Relaxed surfaces of SHf2 (P63/mmc)

Miller indices refer to the conventional cell with roughly a = 3.4 Å, c = 11.7 Å. A slab's termination, or an adsorbate's site, needn't be the most stable one. Unless it was free, the lattice is the bulk crystal's, which may come from another functional.

A (0001) slab (8 Hf and 4 S atoms), relaxed in r2SCAN+rVV10:
12
Lattice="3.2741 0 0 0 5.6709 0 0 0 27.2361" pbc="T T F"
S 1.637 4.874 7.673
Hf 0 3.714 9.262
Hf 1.637 0.917 9.427
Hf 0 1.876 11.8
Hf 1.637 4.702 11.774
S 1.637 0.929 13.628
S 0 3.765 13.608
Hf 1.637 4.711 15.436
Hf 0 1.867 15.462
Hf 0 3.753 17.809
Hf 1.637 0.879 17.975
S 0 2.039 19.564

A (0001) slab (4 Hf and 2 S atoms), relaxed in r2SCAN+rVV10 with the first 2 atoms held:
6
Lattice="3.2741 0 0 -1.6371 2.8355 0 0 0 25.4135" pbc="T T F"
Hf 0 1.89 11.795
S 1.637 0.945 13.618
S 0 1.89 7.642
Hf 1.637 0.945 9.228
Hf 0 1.89 15.446
Hf 1.637 0.945 17.82
